Relaxed crystal structures

Tm3Ir2Si3 (Cmcm), relaxed in r2SCAN:
{"group": "Cmcm", "cell": {"a": 4.184, "b": 10.229, "c": 13.812}, "sites": [["Tm", "4c", 0, 0.1385, 0.25], ["Tm", "8f", 0, 0.4161, 0.112], ["Ir", "8f", 0, 0.2983, 0.5973], ["Si", "4c", 0, 0.8349, 0.25], ["Si", "8f", 0, 0.1189, 0.0353]]}

Ta2V3Si3 (I4cm), relaxed in r2SCAN:
{"group": "I4cm", "cell": {"a": 6.279, "c": 11.448}, "sites": [["V", "4a", 0, 0, 0], ["Ta", "8c", 0.167, 0.667, 0.1544], ["V", "8c", 0.1648, 0.6648, 0.8538], ["Si", "4a", 0, 0, 0.2643], ["Si", "8c", 0.3675, 0.8675, 0.9954]]}

Ta2V3Si3 (Ibam), relaxed in r2SCAN:
{"group": "Ibam", "cell": {"a": 9.604, "b": 9.691, "c": 4.839}, "sites": [["Ta", "8j", 0.2241, 0.4169, 0], ["V", "4a", 0, 0, 0.25], ["V", "8j", 0.0721, 0.7197, 0], ["Si", "4b", 0.5, 0, 0.25], ["Si", "8j", 0.1594, 0.1601, 0]]}

Zr3Ti2Si3 (P63/mcm), relaxed in PBEsol:
{"group": "P6_3/mcm", "cell": {"a": 7.736, "c": 5.27}, "sites": [["Zr", "6g", 0.2506, 0, 0.25], ["Ti", "4d", "1/3", "2/3", 0], ["Si", "6g", 0.601, 0, 0.25]]}
